Relaxed structures: Hf3N

Films of Hf3N were cut with (10-10) or (11-20) faces. Each has the bulk's composition, and bare surfaces. The in-plane lattice was held at the bulk's, and all atoms relaxed.

Hf3N (R-3c), relaxed in r2SCAN:
{"group": "R-3c", "cell": {"a": 5.561, "c": 15.535}, "sites": [["Hf", "18e", 0, 0.3452, 0.75], ["N", "6b", 0, 0, 0]]}

The (10-10) surface of Hf3N (R-3c), 8.0 Å film, relaxed in r2SCAN:
40
Lattice="15.5352 0 0 0 5.5613 0 0 0 19.476" pbc="T T F"
Hf 1.415 1.161 6.538
Hf 9.183 4.4 6.538
Hf 6.395 1.077 6.647
Hf 14.163 4.484 6.647
Hf 11.649 1.114 6.651
N 10.277 2.708 6.687
N 2.509 2.853 6.687
Hf 3.881 4.447 6.651
N 12.958 0.009 8.034
N 5.19 5.552 8.034
Hf 3.91 1.82 8.117
Hf 8.994 1.784 8.127
Hf 11.677 3.741 8.117
Hf 1.227 3.777 8.127
Hf 14.296 1.827 8.162
Hf 6.528 3.735 8.162
Hf 11.651 0.831 9.738
Hf 6.46 1.019 9.678
N 0 2.781 9.738
N 7.768 2.781 9.738
Hf 14.228 4.543 9.678
Hf 3.884 4.731 9.738
Hf 1.307 1.019 9.798
Hf 9.075 4.543 9.798
Hf 9.007 1.827 11.314
Hf 14.309 1.784 11.349
Hf 1.239 3.735 11.314
Hf 6.541 3.777 11.349
N 10.345 0.009 11.442
Hf 3.858 1.82 11.359
Hf 11.626 3.741 11.359
N 2.577 5.552 11.442
Hf 1.373 1.077 12.829
Hf 11.654 1.114 12.825
N 13.026 2.708 12.789
N 5.258 2.853 12.789
Hf 3.887 4.447 12.825
Hf 9.14 4.484 12.829
Hf 6.353 1.161 12.938
Hf 14.12 4.4 12.938

The (10-10) surface of Hf3N (R-3c), 8.0 Å film, relaxed in PBEsol:
40
Lattice="15.4012 0 0 0 5.5195 0 0 0 19.476" pbc="T T F"
Hf 1.392 1.128 6.586
Hf 9.092 4.392 6.586
Hf 6.35 1.06 6.672
Hf 11.547 1.094 6.673
N 10.193 2.693 6.696
N 2.492 2.827 6.696
Hf 3.846 4.426 6.673
Hf 14.05 4.459 6.672
N 12.846 0.016 8.066
Hf 3.872 1.8 8.121
Hf 8.92 1.774 8.142
Hf 1.219 3.745 8.142
Hf 11.572 3.72 8.121
N 5.145 5.504 8.066
Hf 14.169 1.814 8.172
Hf 6.469 3.705 8.172
Hf 11.551 0.838 9.738
Hf 6.398 1.007 9.685
N 0 2.76 9.738
N 7.701 2.76 9.738
Hf 14.099 4.512 9.685
Hf 3.85 4.681 9.738
Hf 1.302 1.007 9.791
Hf 9.003 4.512 9.791
Hf 8.933 1.814 11.304
Hf 14.182 1.774 11.334
Hf 1.232 3.705 11.304
Hf 6.481 3.745 11.334
N 10.256 0.016 11.41
Hf 3.829 1.8 11.355
Hf 11.53 3.72 11.355
N 2.555 5.504 11.41
Hf 1.351 1.06 12.804
Hf 11.555 1.094 12.803
N 12.909 2.693 12.78
N 5.208 2.827 12.78
Hf 3.854 4.426 12.803
Hf 9.052 4.459 12.804
Hf 6.309 1.128 12.89
Hf 14.009 4.392 12.89

The (11-20) surface of Hf3N (R-3c), 11.0 Å film, relaxed in r2SCAN:
32
Lattice="8.2494 -0.0045 0 -0.7479 6.047 0 0 0 23.1783" pbc="T T F"
Hf 3.491 0.982 6.693
Hf 5.813 3.02 6.684
Hf -0.114 5.062 6.693
N 3.765 2.998 7.261
N 7.861 3.042 7.261
Hf 1.688 3.022 8.088
Hf 7.477 1.069 8.399
Hf 4.149 4.972 8.399
Hf 2.062 -0.001 9.234
Hf 4.512 1.955 9.287
Hf 7.114 4.086 9.287
N 0.017 0.029 10.204
N 3.36 6.015 10.204
Hf 6.187 -0.003 11.045
Hf 0.406 2.034 11.135
Hf 2.971 4.011 11.135
Hf 3.345 0.988 12.043
Hf 0.032 5.057 12.043
Hf 5.813 3.02 12.133
N 3.734 2.992 12.974
N -0.357 3.053 12.974
Hf 7.488 1.062 13.892
Hf 1.688 3.022 13.944
Hf 4.138 4.978 13.892
Hf 4.523 1.948 14.78
Hf 7.104 4.092 14.78
Hf 2.062 -0.001 15.09
N 8.235 0.019 15.918
N 3.391 6.022 15.918
Hf 6.187 -0.003 16.494
Hf 0.26 2.039 16.485
Hf 3.117 4.006 16.485

The (11-20) surface of Hf3N (R-3c), 11.0 Å film, relaxed in PBEsol:
32
Lattice="8.1838 0 0 -0.7387 5.997 0 0 0 23.1783" pbc="T T F"
Hf 3.455 0.961 6.744
Hf 5.769 2.999 6.718
Hf -0.102 5.036 6.744
N 3.739 2.988 7.307
N 7.799 3.009 7.307
Hf 1.677 2.999 8.1
Hf 7.412 1.067 8.419
Hf 4.125 4.93 8.419
Hf 2.046 0 9.258
Hf 4.477 1.945 9.308
Hf 7.06 4.052 9.308
N 0.018 0.029 10.218
N 3.335 5.969 10.218
Hf 6.138 0 11.051
Hf 0.412 2.022 11.134
Hf 2.942 3.975 11.134
Hf 3.311 0.976 12.044
Hf 0.042 5.021 12.044
Hf 5.769 2.999 12.128
N -0.351 3.027 12.96
N 3.705 2.97 12.96
Hf 7.429 1.053 13.871
Hf 1.677 2.999 13.92
Hf 4.108 4.944 13.871
Hf 4.494 1.931 14.76
Hf 7.043 4.066 14.76
Hf 2.046 0 15.079
N 8.168 0.01 15.871
N 3.369 5.987 15.871
Hf 0.267 2.038 16.434
Hf 3.086 3.959 16.434
Hf 6.138 0 16.46
